Relaxed structures: Pbca PdS2(001) on Fd-3m Si(110)

2 cells of PdS2(001) on 3 of Si(110), with [100] along [001]; the film is strained by +3.6% and −0.9% in the plane and −3.2% along its normal. The learned potential PET-MAD placed the film on the substrate, for up to three pairs of terminations. DFT then relaxed up to 6 Å on each side of the interface, with the rest of the substrate held and the rest of the film rigid, and the same atoms of each slab alone.

The interface (6 H, 24 Pd, 48 S and 72 Si atoms), relaxed in r2SCAN+rVV10:
150
Lattice="0 5.431 0 -11.5209 0 0 0 0 57.6" pbc="T T F"
H -11.513 2.223 6.968
H -7.673 2.223 6.968
H -3.832 2.223 6.968
H -9.589 4.58 6.968
H -5.749 4.58 6.968
H -1.909 4.58 6.968
Si -9.593 0.02 8.184
Si -5.753 0.02 8.184
Si -1.913 0.02 8.184
Si -11.513 1.355 8.185
Si -7.672 1.355 8.185
Si -3.832 1.355 8.185
Si -11.515 2.723 10.084
Si -7.675 2.723 10.084
Si -3.834 2.723 10.084
Si -9.594 4.077 10.083
Si -5.754 4.077 10.083
Si -1.914 4.077 10.083
Si -9.599 0.004 11.998
Si -5.758 0.004 11.998
Si -1.918 0.004 11.998
Si -11.517 1.359 11.997
Si -7.677 1.359 11.997
Si -3.836 1.359 11.997
Si -7.681 2.716 13.911
Si -3.84 2.716 13.911
Si 0 2.716 13.911
Si -9.601 4.073 13.911
Si -5.76 4.073 13.911
Si -1.92 4.073 13.911
Si -9.601 0 15.832
Si -5.76 0 15.832
Si -1.92 0 15.832
Si -7.681 1.358 15.832
Si -3.84 1.358 15.832
Si 0 1.358 15.832
Si -7.681 2.716 17.752
Si -3.84 2.716 17.752
Si 0 2.716 17.752
Si -9.601 4.073 17.752
Si -5.76 4.073 17.752
Si -1.92 4.073 17.752
Si -9.601 0 19.672
Si -5.76 0 19.672
Si -1.92 0 19.672
Si -7.681 1.358 19.672
Si -3.84 1.358 19.672
Si 0 1.358 19.672
Si -7.681 2.716 21.592
Si -3.84 2.716 21.592
Si 0 2.716 21.592
Si -9.601 4.073 21.592
Si -5.76 4.073 21.592
Si -1.92 4.073 21.592
Si -9.601 0 23.512
Si -5.76 0 23.512
Si -1.92 0 23.512
Si -7.681 1.358 23.512
Si -3.84 1.358 23.512
Si 0 1.358 23.512
Si -0.014 2.71 25.432
Si -7.663 2.759 25.377
Si -9.608 4.066 25.426
Si -5.742 4.092 25.45
Si -1.936 4.064 25.443
Si -3.848 2.694 25.466
Si -9.54 0.04 27.309
Si -11.519 1.304 27.318
Si -7.655 1.411 27.252
Si -3.864 1.323 27.409
Si -5.796 5.416 27.402
Si -1.94 5.385 27.398
Si -7.71 2.645 29.242
Si -11.405 2.741 29.159
Si -9.553 4.132 29.221
Si -3.985 2.797 29.262
Si -1.909 3.935 29.296
Si -5.88 4.167 29.421
S -7.613 0.882 30.604
S -1.789 0.041 31.011
S -10.676 1.815 30.964
S -4.534 1.823 31.28
Pd -9.648 5.22 31.333
Pd -6.719 2.771 31.812
Pd -1.199 2.34 31.861
Pd -3.929 5.066 31.875
S -0.338 4.516 32.223
S -3.314 2.922 32.586
S -8.686 3.551 32.645
S -5.999 4.697 32.844
S -8.805 0.429 34.877
S -3.021 0.389 34.887
S -5.911 1.987 34.896
S -0.155 1.986 34.86
Pd -6.552 5.261 35.44
Pd -9.43 2.563 35.457
Pd -3.673 2.552 35.496
Pd -0.79 5.269 35.482
S -7.205 3.118 36.07
S -1.444 3.118 36.07
S -10.081 4.706 36.075
S -4.321 4.706 36.075
S -7.208 0.405 38.541
S -1.448 0.405 38.541
S -10.082 1.99 38.537
S -4.321 1.99 38.537
Pd -6.555 2.554 39.128
Pd -0.795 2.554 39.128
Pd -9.436 5.268 39.129
Pd -3.676 5.268 39.129
S -8.788 3.117 39.721
S -3.027 3.117 39.721
S -5.906 4.704 39.721
S -0.145 4.704 39.721
S -8.788 0.403 42.188
S -3.027 0.403 42.188
S -5.901 1.986 42.192
S -0.141 1.986 42.192
Pd -9.434 2.555 42.779
Pd -3.674 2.555 42.779
Pd -6.555 5.269 42.783
Pd -0.794 5.269 42.783
S -7.205 3.118 43.368
S -1.444 3.118 43.368
S -10.081 4.706 43.373
S -4.321 4.706 43.373
S -7.208 0.405 45.839
S -1.448 0.405 45.839
S -10.082 1.99 45.835
S -4.321 1.99 45.835
Pd -6.555 2.554 46.427
Pd -0.795 2.554 46.427
Pd -9.436 5.268 46.428
Pd -3.676 5.268 46.428
S -8.784 3.119 47.011
S -3.023 3.119 47.011
S -5.907 4.705 47.012
S -0.146 4.705 47.012
S -8.804 0.404 49.485
S -3.043 0.404 49.485
S -5.921 1.986 49.484
S -0.161 1.986 49.484
Pd -9.453 2.563 50.033
Pd -3.692 2.563 50.033
Pd -6.572 5.258 50.034
Pd -0.811 5.258 50.034
S -7.229 3.117 50.664
S -1.469 3.117 50.664
S -10.11 4.704 50.667
S -4.349 4.704 50.667

The strained slab of Pbca PdS2(001) alone (24 Pd and 48 S atoms), relaxed in r2SCAN+rVV10:
72
Lattice="0 5.431 0 -11.5209 0 0 0 0 33.6" pbc="T T F"
S -7.219 0.389 7.053
S -1.458 0.389 7.053
S -10.099 1.967 7.053
S -4.338 1.967 7.053
Pd -6.559 2.523 7.693
Pd -0.798 2.523 7.693
Pd -9.439 5.264 7.694
Pd -3.678 5.264 7.694
S -8.787 3.099 8.243
S -3.027 3.099 8.243
S -5.907 4.687 8.243
S -0.146 4.687 8.243
S -8.777 0.385 10.73
S -3.016 0.385 10.73
S -5.897 1.969 10.729
S -0.137 1.969 10.729
Pd -9.429 2.537 11.32
Pd -3.668 2.537 11.32
Pd -6.547 5.25 11.322
Pd -0.787 5.25 11.322
S -7.202 3.1 11.916
S -1.441 3.1 11.916
S -10.078 4.687 11.921
S -4.318 4.687 11.921
S -7.206 0.387 14.387
S -1.445 0.387 14.387
S -10.079 1.971 14.383
S -4.319 1.971 14.383
Pd -6.553 2.535 14.975
Pd -0.792 2.535 14.975
Pd -9.433 5.25 14.975
Pd -3.673 5.25 14.975
S -8.785 3.099 15.567
S -3.025 3.099 15.567
S -5.903 4.686 15.568
S -0.143 4.686 15.568
S -8.785 0.385 18.034
S -3.025 0.385 18.034
S -5.899 1.967 18.038
S -0.138 1.967 18.038
Pd -9.431 2.537 18.625
Pd -3.671 2.537 18.625
Pd -6.552 5.25 18.63
Pd -0.791 5.25 18.63
S -7.202 3.1 19.215
S -1.441 3.1 19.215
S -10.078 4.687 19.219
S -4.318 4.687 19.219
S -7.206 0.387 21.686
S -1.445 0.387 21.686
S -10.079 1.971 21.682
S -4.319 1.971 21.682
Pd -6.553 2.535 22.273
Pd -0.792 2.535 22.273
Pd -9.433 5.25 22.274
Pd -3.673 5.25 22.274
S -8.781 3.101 22.858
S -3.021 3.101 22.858
S -5.904 4.687 22.858
S -0.144 4.687 22.858
S -8.801 0.385 25.331
S -3.041 0.385 25.331
S -5.919 1.968 25.33
S -0.158 1.968 25.33
Pd -9.45 2.544 25.879
Pd -3.69 2.544 25.879
Pd -6.569 5.239 25.88
Pd -0.808 5.239 25.88
S -7.226 3.098 26.51
S -1.466 3.098 26.51
S -10.107 4.686 26.513
S -4.346 4.686 26.513
